Relaxed structures from a DFT study of the Σ33 (554)[1-10] symmetric tilt grain boundary in fcc Cu

They can include metastable forms and reference structures, such as a clean host or a free molecule. Learned potentials proposed many of the starting structures, and made any amorphous part.

One form of the boundary (Cu148), relaxed in r2SCAN:
148
Lattice="2.5284 0 0 0 20.5406 0 0 0 33.017" pbc="T T T"
Cu 1.896 17.412 0.157
Cu 0.632 19.564 0.425
Cu 1.896 1.21 0.561
Cu 0.632 3.397 0.71
Cu 1.896 5.592 0.876
Cu 0.632 7.796 1.027
Cu 1.896 10.001 1.156
Cu 0.632 12.201 1.297
Cu 1.896 14.32 1.685
Cu 0.632 16.491 2.059
Cu 1.896 18.61 2.447
Cu 0.632 0.269 2.588
Cu 1.896 2.475 2.716
Cu 0.632 4.679 2.867
Cu 1.896 6.873 3.033
Cu 0.632 9.06 3.183
Cu 1.896 11.247 3.318
Cu 0.632 13.399 3.586
Cu 1.896 15.569 3.924
Cu 0.632 17.63 4.502
Cu 1.896 19.846 4.608
Cu 0.632 1.545 4.719
Cu 1.896 3.772 4.853
Cu 0.632 5.969 5.035
Cu 1.896 8.142 5.217
Cu 0.632 10.329 5.337
Cu 1.896 12.512 5.525
Cu 0.632 14.691 5.779
Cu 1.896 16.656 6.637
Cu 1.896 0.611 6.704
Cu 0.632 18.894 6.653
Cu 0.632 2.883 6.824
Cu 1.896 5.094 7.021
Cu 0.632 7.251 7.265
Cu 1.896 9.436 7.37
Cu 0.632 11.637 7.471
Cu 1.896 13.92 7.674
Cu 1.896 18.02 8.747
Cu 0.632 20.269 8.727
Cu 1.896 1.985 8.759
Cu 0.632 15.758 8.855
Cu 0.632 4.27 8.99
Cu 1.896 6.398 9.333
Cu 0.632 8.582 9.429
Cu 1.896 10.771 9.48
Cu 0.632 12.975 9.5
Cu 1.896 0.501 10.772
Cu 0.632 2.704 10.752
Cu 0.632 18.852 10.823
Cu 1.896 16.668 10.919
Cu 0.632 14.54 11.262
Cu 0.632 5.488 11.397
Cu 1.896 7.75 11.505
Cu 0.632 9.999 11.525
Cu 1.896 12.256 11.493
Cu 1.896 3.65 12.578
Cu 0.632 1.367 12.781
Cu 1.896 19.707 12.881
Cu 0.632 17.521 12.987
Cu 1.896 15.365 13.231
Cu 0.632 13.153 13.428
Cu 1.896 10.882 13.548
Cu 1.896 6.386 13.615
Cu 0.632 8.623 13.599
Cu 0.632 4.42 14.473
Cu 1.896 2.241 14.727
Cu 0.632 0.059 14.915
Cu 1.896 18.412 15.035
Cu 0.632 16.239 15.217
Cu 1.896 14.042 15.398
Cu 0.632 11.815 15.533
Cu 1.896 9.575 15.644
Cu 0.632 7.36 15.75
Cu 1.896 5.298 16.328
Cu 0.632 3.128 16.666
Cu 1.896 0.976 16.934
Cu 0.632 19.33 17.069
Cu 1.896 17.144 17.219
Cu 0.632 14.949 17.385
Cu 1.896 12.745 17.536
Cu 0.632 10.539 17.664
Cu 1.896 8.34 17.805
Cu 0.632 6.22 18.193
Cu 1.896 4.05 18.567
Cu 0.632 1.931 18.955
Cu 1.896 20.272 19.096
Cu 0.632 18.066 19.225
Cu 1.896 15.862 19.376
Cu 0.632 13.667 19.542
Cu 1.896 11.481 19.691
Cu 0.632 9.294 19.826
Cu 1.896 7.142 20.095
Cu 0.632 4.972 20.433
Cu 1.896 2.91 21.01
Cu 0.632 0.695 21.117
Cu 1.896 18.996 21.227
Cu 0.632 16.769 21.362
Cu 1.896 14.571 21.543
Cu 0.632 12.399 21.725
Cu 1.896 10.211 21.846
Cu 0.632 8.029 22.034
Cu 1.896 5.85 22.287
Cu 0.632 3.884 23.145
Cu 1.896 1.647 23.161
Cu 0.632 19.929 23.213
Cu 1.896 17.658 23.333
Cu 0.632 15.446 23.529
Cu 1.896 13.29 23.774
Cu 0.632 11.104 23.879
Cu 1.896 8.903 23.98
Cu 0.632 6.621 24.182
Cu 1.896 0.271 25.235
Cu 0.632 2.52 25.256
Cu 0.632 18.555 25.267
Cu 1.896 4.782 25.364
Cu 1.896 16.271 25.499
Cu 0.632 14.142 25.842
Cu 1.896 11.959 25.937
Cu 1.896 7.566 26.009
Cu 0.632 9.769 25.988
Cu 1.896 1.688 27.332
Cu 1.896 17.836 27.26
Cu 0.632 20.04 27.28
Cu 0.632 3.872 27.427
Cu 1.896 6 27.77
Cu 1.896 15.052 27.905
Cu 0.632 8.285 28.002
Cu 1.896 10.542 28.034
Cu 0.632 12.79 28.013
Cu 0.632 16.891 29.086
Cu 1.896 19.174 29.289
Cu 0.632 0.834 29.39
Cu 1.896 3.02 29.495
Cu 0.632 5.176 29.74
Cu 1.896 7.387 29.936
Cu 0.632 9.659 30.056
Cu 1.896 11.917 30.108
Cu 0.632 14.154 30.124
Cu 1.896 16.12 30.982
Cu 0.632 18.299 31.235
Cu 1.896 20.482 31.423
Cu 0.632 2.128 31.544
Cu 1.896 4.301 31.726
Cu 0.632 6.499 31.907
Cu 1.896 8.725 32.042
Cu 0.632 10.965 32.152
Cu 1.896 13.181 32.259
Cu 0.632 15.242 32.836

One form of the boundary (Cu154), relaxed in r2SCAN:
154
Lattice="2.5284 0 0 0 20.5406 0 0 0 34.2908" pbc="T T T"
Cu 1.264 15.054 0.198
Cu 0 17.274 0.344
Cu 1.264 19.462 0.489
Cu 0 1.058 0.784
Cu 1.264 3.219 1.046
Cu 0 5.428 1.201
Cu 1.264 7.652 1.324
Cu 0 9.848 1.444
Cu 1.264 11.943 1.872
Cu 0 14.131 2.139
Cu 1.264 16.345 2.316
Cu 0 18.545 2.493
Cu 1.264 0.157 2.762
Cu 0 2.306 3.041
Cu 1.264 4.5 3.201
Cu 0 6.705 3.336
Cu 1.264 8.898 3.493
Cu 0 11.027 3.812
Cu 1.264 13.195 4.084
Cu 0 15.405 4.273
Cu 1.264 17.615 4.462
Cu 0 19.784 4.733
Cu 1.264 1.373 5.053
Cu 0 3.565 5.209
Cu 1.264 5.771 5.344
Cu 0 7.964 5.505
Cu 1.264 10.113 5.783
Cu 0 12.266 6.052
Cu 1.264 14.466 6.23
Cu 0 16.68 6.407
Cu 1.264 18.868 6.673
Cu 0 0.422 7.102
Cu 1.264 2.619 7.222
Cu 0 4.842 7.344
Cu 1.264 7.052 7.499
Cu 0 9.212 7.761
Cu 1.264 11.349 8.056
Cu 0 13.537 8.201
Cu 1.264 15.757 8.347
Cu 0 17.961 8.567
Cu 1.264 19.996 9.212
Cu 0 1.67 9.262
Cu 1.264 3.911 9.329
Cu 0 6.163 9.471
Cu 1.264 8.342 9.729
Cu 0 10.46 10.098
Cu 1.264 12.642 10.214
Cu 0 14.851 10.286
Cu 1.264 17.127 10.455
Cu 1.264 0.769 11.347
Cu 0 3.013 11.344
Cu 1.264 5.267 11.4
Cu 0 19.067 11.423
Cu 0 7.548 11.694
Cu 1.264 9.639 12.176
Cu 0 11.819 12.266
Cu 1.264 14.007 12.298
Cu 0 16.203 12.289
Cu 0 1.549 13.425
Cu 1.264 3.736 13.393
Cu 0 5.933 13.402
Cu 1.264 19.909 13.515
Cu 0 17.818 13.996
Cu 0 8.797 14.268
Cu 1.264 11.039 14.344
Cu 0 13.284 14.347
Cu 1.264 15.537 14.29
Cu 1.264 6.856 15.236
Cu 0 4.581 15.405
Cu 1.264 2.372 15.477
Cu 0 0.189 15.593
Cu 1.264 18.612 15.962
Cu 0 16.433 16.22
Cu 0 11.94 16.429
Cu 1.264 14.181 16.361
Cu 1.264 9.726 16.479
Cu 0 7.691 17.123
Cu 1.264 5.487 17.344
Cu 0 3.267 17.489
Cu 1.264 1.078 17.635
Cu 0 19.482 17.93
Cu 1.264 17.322 18.192
Cu 0 15.113 18.346
Cu 1.264 12.889 18.469
Cu 0 10.692 18.589
Cu 1.264 8.598 19.017
Cu 0 6.409 19.284
Cu 1.264 4.196 19.461
Cu 0 1.996 19.639
Cu 1.264 20.383 19.908
Cu 0 18.235 20.186
Cu 1.264 16.041 20.347
Cu 0 13.835 20.482
Cu 1.264 11.643 20.638
Cu 0 9.514 20.958
Cu 1.264 7.345 21.229
Cu 0 5.135 21.418
Cu 1.264 2.925 21.607
Cu 0 0.756 21.879
Cu 1.264 19.168 22.198
Cu 0 16.975 22.355
Cu 1.264 14.77 22.489
Cu 0 12.576 22.65
Cu 1.264 10.428 22.929
Cu 0 8.275 23.198
Cu 1.264 6.075 23.375
Cu 0 3.861 23.552
Cu 1.264 1.672 23.819
Cu 0 20.118 24.247
Cu 1.264 17.922 24.367
Cu 0 15.698 24.49
Cu 1.264 13.489 24.644
Cu 0 11.328 24.907
Cu 1.264 9.192 25.202
Cu 0 7.003 25.347
Cu 1.264 4.783 25.493
Cu 0 2.579 25.713
Cu 1.264 0.544 26.357
Cu 0 18.87 26.407
Cu 1.264 16.63 26.475
Cu 0 14.378 26.616
Cu 1.264 12.199 26.875
Cu 0 10.081 27.244
Cu 0 5.689 27.431
Cu 1.264 7.898 27.359
Cu 1.264 3.414 27.6
Cu 1.264 15.273 28.546
Cu 0 17.527 28.49
Cu 1.264 19.771 28.493
Cu 0 1.474 28.569
Cu 0 12.993 28.84
Cu 1.264 10.902 29.322
Cu 0 4.337 29.434
Cu 1.264 6.534 29.444
Cu 0 8.721 29.412
Cu 0 14.607 30.548
Cu 1.264 16.804 30.538
Cu 0 18.992 30.57
Cu 1.264 0.631 30.66
Cu 0 2.722 31.142
Cu 1.264 5.003 31.436
Cu 0 11.744 31.413
Cu 0 7.257 31.492
Cu 1.264 9.501 31.489
Cu 1.264 13.684 32.382
Cu 0 15.959 32.55
Cu 1.264 18.168 32.623
Cu 0 20.351 32.738
Cu 1.264 1.928 33.107
Cu 0 4.108 33.366
Cu 1.264 6.359 33.507
Cu 0 8.6 33.574
Cu 1.264 10.814 33.625
Cu 0 12.85 34.269

One form of the boundary (Cu148), relaxed in r2SCAN:
148
Lattice="2.5284 0 0 0 20.5406 0 0 0 33.0694" pbc="T T T"
Cu 1.896 13.346 0.024
Cu 0.632 15.384 0.695
Cu 1.896 1.553 0.823
Cu 1.896 17.61 0.758
Cu 0.632 19.851 0.792
Cu 0.632 3.798 0.897
Cu 1.896 6.023 1.024
Cu 0.632 8.212 1.233
Cu 1.896 10.345 1.603
Cu 0.632 12.517 1.892
Cu 0.632 16.688 2.841
Cu 1.896 18.943 2.848
Cu 0.632 0.649 2.856
Cu 1.896 2.895 2.885
Cu 1.896 14.442 2.864
Cu 0.632 5.153 2.994
Cu 1.896 7.358 3.206
Cu 0.632 9.501 3.546
Cu 1.896 11.768 3.805
Cu 0.632 2.029 4.905
Cu 1.896 4.262 4.931
Cu 0.632 18.097 4.925
Cu 1.896 20.34 4.914
Cu 1.896 15.841 4.96
Cu 0.632 13.563 5.075
Cu 0.632 6.516 5.164
Cu 1.896 8.615 5.545
Cu 0.632 10.805 5.64
Cu 1.896 2.76 6.944
Cu 0.632 4.953 6.924
Cu 0.632 0.57 6.975
Cu 0.632 16.686 7.04
Cu 1.896 18.902 6.999
Cu 1.896 14.475 7.134
Cu 0.632 12.315 7.457
Cu 0.632 7.71 7.577
Cu 1.896 9.998 7.638
Cu 1.896 5.877 8.75
Cu 0.632 3.61 8.948
Cu 1.896 1.41 9.028
Cu 1.896 17.536 9.11
Cu 0.632 19.745 9.066
Cu 0.632 15.331 9.198
Cu 1.896 13.147 9.428
Cu 0.632 10.903 9.606
Cu 1.896 8.629 9.721
Cu 0.632 6.678 10.624
Cu 1.896 4.489 10.889
Cu 1.896 0.098 11.126
Cu 0.632 2.303 11.063
Cu 0.632 18.431 11.174
Cu 1.896 16.225 11.251
Cu 0.632 14.032 11.413
Cu 1.896 11.816 11.591
Cu 0.632 9.597 11.764
Cu 1.896 7.562 12.465
Cu 0.632 5.381 12.816
Cu 1.896 3.229 13.093
Cu 0.632 1.026 13.177
Cu 1.896 19.352 13.231
Cu 0.632 17.139 13.296
Cu 1.896 14.937 13.418
Cu 0.632 12.734 13.581
Cu 1.896 10.543 13.781
Cu 0.632 8.463 14.318
Cu 1.896 6.291 14.705
Cu 0.632 4.183 15.139
Cu 1.896 1.975 15.229
Cu 1.896 18.061 15.334
Cu 0.632 20.291 15.277
Cu 0.632 15.843 15.427
Cu 1.896 13.638 15.573
Cu 0.632 11.46 15.778
Cu 1.896 9.356 16.205
Cu 0.632 7.195 16.559
Cu 1.896 5.156 17.23
Cu 1.896 0.689 17.326
Cu 0.632 2.931 17.293
Cu 1.896 16.742 17.432
Cu 0.632 18.987 17.358
Cu 0.632 14.518 17.559
Cu 1.896 12.328 17.768
Cu 0.632 10.195 18.138
Cu 1.896 8.023 18.426
Cu 0.632 1.597 19.383
Cu 1.896 3.852 19.376
Cu 0.632 6.098 19.399
Cu 0.632 17.646 19.42
Cu 1.896 19.891 19.391
Cu 1.896 15.388 19.529
Cu 0.632 13.183 19.741
Cu 1.896 11.04 20.08
Cu 0.632 8.773 20.339
Cu 0.632 0.2 21.449
Cu 1.896 18.511 21.44
Cu 1.896 2.443 21.46
Cu 0.632 4.7 21.494
Cu 0.632 16.278 21.466
Cu 1.896 6.977 21.61
Cu 1.896 14.025 21.699
Cu 0.632 11.926 22.08
Cu 1.896 9.736 22.175
Cu 0.632 1.639 23.534
Cu 1.896 15.588 23.458
Cu 0.632 17.781 23.478
Cu 1.896 19.971 23.51
Cu 1.896 3.854 23.575
Cu 0.632 6.066 23.669
Cu 1.896 8.225 23.992
Cu 1.896 12.831 24.112
Cu 0.632 10.542 24.173
Cu 0.632 14.664 25.285
Cu 1.896 16.931 25.483
Cu 1.896 0.795 25.6
Cu 0.632 3.004 25.645
Cu 0.632 19.131 25.562
Cu 1.896 5.21 25.733
Cu 0.632 7.393 25.963
Cu 1.896 9.638 26.14
Cu 0.632 11.911 26.255
Cu 1.896 13.863 27.159
Cu 0.632 16.051 27.424
Cu 1.896 18.238 27.598
Cu 1.896 2.109 27.709
Cu 0.632 20.442 27.661
Cu 0.632 4.316 27.785
Cu 1.896 6.509 27.948
Cu 0.632 8.725 28.126
Cu 1.896 10.944 28.299
Cu 0.632 12.979 29
Cu 1.896 15.16 29.351
Cu 0.632 17.311 29.627
Cu 1.896 19.514 29.712
Cu 0.632 1.189 29.766
Cu 1.896 3.401 29.831
Cu 0.632 5.604 29.952
Cu 1.896 7.806 30.115
Cu 0.632 9.997 30.316
Cu 1.896 12.077 30.852
Cu 0.632 14.249 31.239
Cu 1.896 16.358 31.674
Cu 1.896 0.25 31.812
Cu 0.632 18.566 31.764
Cu 0.632 2.48 31.869
Cu 1.896 4.698 31.962
Cu 0.632 6.903 32.108
Cu 1.896 9.081 32.312
Cu 0.632 11.185 32.74

The cleaved cell (Cu148), relaxed in r2SCAN:
148
Lattice="2.5284 0 0 0 20.5406 0 0 0 46.017" pbc="T T F"
Cu 0.632 1.252 6.666
Cu 1.896 19.892 7.41
Cu 0.632 17.77 7.562
Cu 1.896 15.603 7.656
Cu 0.632 13.419 7.754
Cu 1.896 11.23 7.855
Cu 1.896 6.858 8.033
Cu 0.632 9.042 7.952
Cu 0.632 4.687 8.105
Cu 1.896 2.547 8.24
Cu 0.632 0.562 9.34
Cu 1.896 18.776 9.545
Cu 1.896 14.283 9.748
Cu 0.632 16.512 9.651
Cu 0.632 12.068 9.854
Cu 0.632 7.64 10.04
Cu 1.896 9.857 9.954
Cu 1.896 5.418 10.115
Cu 0.632 3.193 10.233
Cu 1.896 1.389 11.431
Cu 0.632 19.693 11.505
Cu 1.896 17.42 11.628
Cu 0.632 15.163 11.739
Cu 1.896 12.928 11.854
Cu 1.896 8.47 12.048
Cu 0.632 10.701 11.964
Cu 0.632 6.237 12.121
Cu 1.896 3.999 12.21
Cu 0.632 2.248 13.496
Cu 1.896 20.538 13.533
Cu 0.632 18.288 13.611
Cu 1.896 16.033 13.721
Cu 0.632 13.793 13.851
Cu 1.896 11.565 13.972
Cu 1.896 7.076 14.131
Cu 0.632 9.321 14.058
Cu 0.632 4.829 14.198
Cu 0.632 0.858 15.56
Cu 1.896 3.116 15.557
Cu 1.896 19.136 15.609
Cu 0.632 16.879 15.703
Cu 1.896 14.644 15.843
Cu 0.632 12.427 15.989
Cu 0.632 7.917 16.136
Cu 1.896 10.184 16.063
Cu 1.896 5.652 16.204
Cu 1.896 1.704 17.603
Cu 0.632 3.969 17.637
Cu 0.632 19.979 17.606
Cu 1.896 17.703 17.679
Cu 0.632 15.465 17.831
Cu 1.896 13.275 18.024
Cu 1.896 8.8 18.119
Cu 0.632 11.052 18.089
Cu 0.632 6.481 18.209
Cu 1.896 0.26 19.624
Cu 0.632 18.533 19.639
Cu 0.632 2.525 19.662
Cu 1.896 4.829 19.746
Cu 1.896 16.254 19.808
Cu 1.896 7.433 20.129
Cu 1.896 11.893 20.144
Cu 0.632 14.101 20.084
Cu 0.632 9.673 20.152
Cu 1.896 17.756 21.633
Cu 0.632 19.988 21.645
Cu 1.896 1.661 21.697
Cu 0.632 3.864 21.779
Cu 1.896 6.01 22.04
Cu 1.896 15.025 22.131
Cu 0.632 8.242 22.169
Cu 1.896 10.488 22.219
Cu 0.632 12.737 22.217
Cu 0.632 16.778 23.473
Cu 1.896 19.109 23.633
Cu 0.632 0.805 23.717
Cu 1.896 3.015 23.82
Cu 0.632 5.195 24.019
Cu 1.896 7.421 24.167
Cu 0.632 9.665 24.263
Cu 1.896 11.907 24.313
Cu 0.632 14.146 24.294
Cu 1.896 15.999 25.403
Cu 0.632 18.225 25.565
Cu 1.896 20.461 25.709
Cu 0.632 2.137 25.834
Cu 1.896 4.334 26.003
Cu 0.632 6.551 26.155
Cu 1.896 8.785 26.278
Cu 0.632 11.02 26.379
Cu 1.896 13.239 26.451
Cu 0.632 15.198 27.308
Cu 1.896 17.387 27.524
Cu 0.632 19.586 27.688
Cu 1.896 1.249 27.834
Cu 0.632 3.447 27.992
Cu 1.896 5.656 28.146
Cu 0.632 7.873 28.285
Cu 1.896 10.089 28.42
Cu 0.632 12.284 28.559
Cu 1.896 14.324 29.188
Cu 0.632 16.5 29.472
Cu 1.896 18.687 29.664
Cu 0.632 0.343 29.827
Cu 1.896 2.54 29.985
Cu 0.632 4.742 30.137
Cu 1.896 6.949 30.288
Cu 0.632 9.152 30.442
Cu 1.896 11.336 30.623
Cu 0.632 13.428 31.088
Cu 1.896 15.592 31.406
Cu 0.632 17.776 31.638
Cu 1.896 19.966 31.815
Cu 0.632 1.62 31.975
Cu 1.896 3.818 32.129
Cu 0.632 6.017 32.284
Cu 1.896 8.213 32.45
Cu 0.632 10.392 32.649
Cu 1.896 12.517 33.013
Cu 0.632 14.676 33.34
Cu 1.896 16.848 33.601
Cu 0.632 19.037 33.8
Cu 1.896 0.693 33.966
Cu 0.632 2.889 34.122
Cu 1.896 5.083 34.277
Cu 0.632 7.274 34.445
Cu 1.896 9.454 34.65
Cu 0.632 11.604 34.959
Cu 1.896 13.769 35.276
Cu 0.632 15.929 35.57
Cu 1.896 18.118 35.781
Cu 0.632 20.314 35.95
Cu 1.896 1.965 36.111
Cu 0.632 4.153 36.267
Cu 1.896 6.335 36.432
Cu 0.632 8.507 36.632
Cu 1.896 10.663 36.904
Cu 0.632 12.837 37.194
Cu 1.896 15.068 37.561
Cu 0.632 17.233 37.755
Cu 1.896 19.418 37.923
Cu 0.632 1.062 38.089
Cu 1.896 3.241 38.249
Cu 0.632 5.408 38.412
Cu 1.896 7.558 38.604
Cu 0.632 9.689 38.85
Cu 1.896 11.814 39.135
Cu 0.632 13.932 39.351

The cleaved cell (Cu148), relaxed in r2SCAN:
148
Lattice="2.5284 0 0 0 20.5406 0 0 0 46.017" pbc="T T F"
Cu 1.854 12.065 6.836
Cu 0.59 9.926 6.979
Cu 1.854 7.76 7.187
Cu 0.59 5.586 7.409
Cu 1.854 3.419 7.664
Cu 0.59 1.271 7.946
Cu 1.854 19.67 8.198
Cu 0.59 17.513 8.379
Cu 1.854 15.342 8.523
Cu 0.59 13.177 8.658
Cu 1.854 10.932 8.95
Cu 0.59 8.723 9.142
Cu 1.854 6.532 9.357
Cu 0.59 4.355 9.603
Cu 1.854 2.199 9.896
Cu 0.59 0.052 10.175
Cu 1.854 18.415 10.362
Cu 0.59 16.224 10.514
Cu 1.854 14.036 10.678
Cu 0.59 11.869 10.897
Cu 1.854 9.674 11.101
Cu 0.59 7.476 11.31
Cu 1.854 5.286 11.547
Cu 0.59 3.124 11.845
Cu 1.854 0.987 12.17
Cu 0.59 19.344 12.352
Cu 1.854 17.145 12.508
Cu 0.59 14.956 12.676
Cu 1.854 12.786 12.878
Cu 0.59 10.608 13.078
Cu 1.854 8.415 13.264
Cu 0.59 6.218 13.482
Cu 1.854 4.043 13.78
Cu 0.59 1.936 14.186
Cu 1.854 20.285 14.354
Cu 0.59 18.079 14.5
Cu 1.854 15.879 14.661
Cu 0.59 13.701 14.868
Cu 1.854 11.533 15.072
Cu 0.59 9.343 15.234
Cu 1.854 7.145 15.413
Cu 0.59 4.958 15.678
Cu 1.854 2.899 16.246
Cu 0.59 0.694 16.362
Cu 1.854 19 16.489
Cu 0.59 16.776 16.642
Cu 1.854 14.591 16.855
Cu 0.59 12.433 17.086
Cu 1.854 10.244 17.221
Cu 0.59 8.033 17.361
Cu 1.854 5.833 17.556
Cu 1.854 1.629 18.401
Cu 0.59 3.86 18.382
Cu 0.59 19.919 18.468
Cu 1.854 17.659 18.603
Cu 0.59 15.457 18.828
Cu 1.854 13.312 19.124
Cu 0.59 11.126 19.236
Cu 1.854 8.912 19.307
Cu 0.59 6.617 19.459
Cu 1.854 0.256 20.48
Cu 0.59 2.504 20.488
Cu 0.59 18.535 20.536
Cu 1.854 4.763 20.604
Cu 1.854 16.248 20.797
Cu 0.59 14.135 21.193
Cu 1.854 7.549 21.302
Cu 0.59 9.761 21.317
Cu 1.854 11.955 21.288
Cu 1.854 17.825 22.535
Cu 0.59 20.033 22.524
Cu 1.854 1.687 22.559
Cu 0.59 3.866 22.662
Cu 1.854 5.98 23.05
Cu 0.59 8.259 23.305
Cu 1.854 15.017 23.258
Cu 1.854 10.516 23.364
Cu 0.59 12.763 23.361
Cu 0.59 16.886 24.372
Cu 1.854 19.179 24.532
Cu 0.59 0.849 24.606
Cu 1.854 3.033 24.722
Cu 0.59 5.177 25.014
Cu 1.854 7.375 25.239
Cu 0.59 9.632 25.377
Cu 1.854 11.88 25.449
Cu 0.59 14.104 25.482
Cu 1.854 16.09 26.269
Cu 0.59 18.291 26.471
Cu 1.854 20.505 26.618
Cu 0.59 2.153 26.757
Cu 1.854 4.312 26.986
Cu 0.59 6.498 27.205
Cu 1.854 8.716 27.363
Cu 0.59 10.939 27.49
Cu 1.854 13.138 27.613
Cu 0.59 15.204 28.146
Cu 1.854 17.391 28.414
Cu 0.59 19.589 28.597
Cu 1.854 1.24 28.765
Cu 0.59 3.411 28.969
Cu 1.854 5.589 29.179
Cu 0.59 7.784 29.353
Cu 1.854 9.987 29.506
Cu 0.59 12.175 29.673
Cu 1.854 14.288 30.052
Cu 0.59 16.463 30.346
Cu 1.854 18.66 30.564
Cu 0.59 0.313 30.754
Cu 1.854 2.493 30.954
Cu 0.59 4.671 31.159
Cu 1.854 6.858 31.349
Cu 0.59 9.048 31.515
Cu 1.854 11.227 31.694
Cu 0.59 13.369 31.995
Cu 1.854 15.534 32.282
Cu 0.59 17.722 32.518
Cu 1.854 19.916 32.731
Cu 0.59 1.561 32.933
Cu 1.854 3.743 33.141
Cu 0.59 5.918 33.338
Cu 1.854 8.105 33.514
Cu 0.59 10.288 33.7
Cu 1.854 12.444 33.957
Cu 0.59 14.607 34.232
Cu 1.854 16.786 34.475
Cu 0.59 18.975 34.694
Cu 1.854 0.629 34.91
Cu 0.59 2.822 35.115
Cu 1.854 4.99 35.337
Cu 0.59 7.176 35.507
Cu 1.854 9.358 35.688
Cu 0.59 11.522 35.924
Cu 1.854 13.682 36.188
Cu 0.59 15.853 36.434
Cu 1.854 18.032 36.657
Cu 0.59 20.22 36.867
Cu 1.854 1.888 37.064
Cu 0.59 4.127 37.356
Cu 1.854 6.286 37.495
Cu 0.59 8.449 37.664
Cu 1.854 10.602 37.885
Cu 0.59 12.755 38.139
Cu 1.854 14.92 38.383
Cu 0.59 17.091 38.615
Cu 1.854 19.263 38.825
Cu 0.59 0.884 39.037
Cu 1.854 3.02 39.181

The cleaved cell (Cu148), relaxed in r2SCAN under constraints:
148
Lattice="2.5284 0 0 0 20.5406 0 0 0 46.017" pbc="T T F"
Cu 0.632 2.407 6.899
Cu 1.896 0.298 7.106
Cu 0.632 18.705 7.322
Cu 1.896 16.547 7.488
Cu 0.632 14.372 7.644
Cu 1.896 12.183 7.805
Cu 0.632 9.989 7.981
Cu 1.896 7.801 8.182
Cu 0.632 5.627 8.403
Cu 1.896 3.496 8.701
Cu 0.632 1.299 9.075
Cu 1.896 19.659 9.3
Cu 0.632 17.474 9.473
Cu 1.896 15.287 9.625
Cu 0.632 13.096 9.778
Cu 1.896 10.901 9.946
Cu 0.632 8.705 10.138
Cu 1.896 6.514 10.361
Cu 0.632 4.355 10.674
Cu 1.896 2.221 11.027
Cu 0.632 0.059 11.285
Cu 1.896 18.41 11.462
Cu 0.632 16.214 11.616
Cu 1.896 14.02 11.768
Cu 0.632 11.827 11.926
Cu 1.896 9.63 12.101
Cu 0.632 7.433 12.315
Cu 1.896 5.266 12.619
Cu 0.632 3.132 12.989
Cu 1.896 0.991 13.295
Cu 0.632 19.344 13.458
Cu 1.896 17.143 13.608
Cu 0.632 14.945 13.761
Cu 1.896 12.756 13.918
Cu 0.632 10.566 14.074
Cu 1.896 8.368 14.26
Cu 0.632 6.197 14.544
Cu 1.896 4.05 14.941
Cu 0.632 1.931 15.329
Cu 1.896 20.272 15.47
Cu 0.632 18.066 15.599
Cu 1.896 15.862 15.75
Cu 0.632 13.667 15.916
Cu 1.896 11.481 16.065
Cu 0.632 9.294 16.2
Cu 1.896 7.142 16.469
Cu 0.632 4.972 16.807
Cu 1.896 2.91 17.384
Cu 0.632 0.695 17.491
Cu 1.896 18.996 17.601
Cu 0.632 16.769 17.736
Cu 1.896 14.571 17.917
Cu 0.632 12.399 18.099
Cu 1.896 10.211 18.22
Cu 0.632 8.029 18.408
Cu 1.896 5.85 18.661
Cu 1.896 1.647 19.535
Cu 0.632 3.884 19.519
Cu 0.632 19.929 19.587
Cu 1.896 17.658 19.707
Cu 0.632 15.446 19.903
Cu 1.896 13.29 20.148
Cu 0.632 11.104 20.253
Cu 1.896 8.903 20.354
Cu 0.632 6.621 20.557
Cu 1.896 0.271 21.609
Cu 0.632 2.52 21.63
Cu 0.632 18.555 21.641
Cu 1.896 4.782 21.738
Cu 1.896 16.271 21.873
Cu 0.632 14.142 22.216
Cu 1.896 11.959 22.311
Cu 1.896 7.566 22.383
Cu 0.632 9.769 22.362
Cu 1.896 17.836 23.634
Cu 1.896 1.688 23.706
Cu 0.632 20.04 23.655
Cu 0.632 3.872 23.801
Cu 1.896 6 24.144
Cu 1.896 15.052 24.279
Cu 0.632 8.285 24.376
Cu 1.896 10.542 24.408
Cu 0.632 12.79 24.387
Cu 0.632 16.891 25.46
Cu 1.896 19.174 25.663
Cu 0.632 0.834 25.764
Cu 1.896 3.02 25.869
Cu 0.632 5.176 26.114
Cu 1.896 7.387 26.31
Cu 0.632 9.659 26.43
Cu 1.896 11.917 26.482
Cu 0.632 14.154 26.498
Cu 1.896 16.12 27.356
Cu 0.632 18.299 27.609
Cu 1.896 20.482 27.797
Cu 0.632 2.128 27.918
Cu 1.896 4.301 28.1
Cu 0.632 6.499 28.281
Cu 1.896 8.725 28.416
Cu 0.632 10.965 28.526
Cu 1.896 13.181 28.633
Cu 0.632 15.242 29.21
Cu 1.896 17.412 29.548
Cu 0.632 19.564 29.816
Cu 1.896 1.21 29.952
Cu 0.632 3.397 30.101
Cu 1.896 5.592 30.267
Cu 0.632 7.796 30.418
Cu 1.896 10.001 30.547
Cu 0.632 12.201 30.688
Cu 1.896 14.32 31.076
Cu 0.632 16.468 31.473
Cu 1.896 18.638 31.756
Cu 0.632 0.296 31.943
Cu 1.896 2.486 32.099
Cu 0.632 4.675 32.256
Cu 1.896 6.872 32.409
Cu 0.632 9.074 32.559
Cu 1.896 11.261 32.722
Cu 0.632 13.402 33.028
Cu 1.896 15.536 33.398
Cu 0.632 17.703 33.702
Cu 1.896 19.901 33.916
Cu 0.632 1.557 34.091
Cu 1.896 3.75 34.249
Cu 0.632 5.943 34.401
Cu 1.896 8.14 34.554
Cu 0.632 10.329 34.732
Cu 1.896 12.491 34.99
Cu 0.632 14.625 35.343
Cu 1.896 16.784 35.656
Cu 0.632 18.975 35.879
Cu 1.896 0.631 36.071
Cu 0.632 2.826 36.239
Cu 1.896 5.016 36.392
Cu 0.632 7.204 36.544
Cu 1.896 9.388 36.717
Cu 0.632 11.57 36.942
Cu 1.896 13.767 37.316
Cu 0.632 15.897 37.614
Cu 1.896 18.071 37.835
Cu 0.632 20.26 38.036
Cu 1.896 1.913 38.212
Cu 0.632 4.101 38.373
Cu 1.896 6.277 38.529
Cu 0.632 8.435 38.695
Cu 1.896 10.568 38.911
Cu 0.632 12.677 39.118
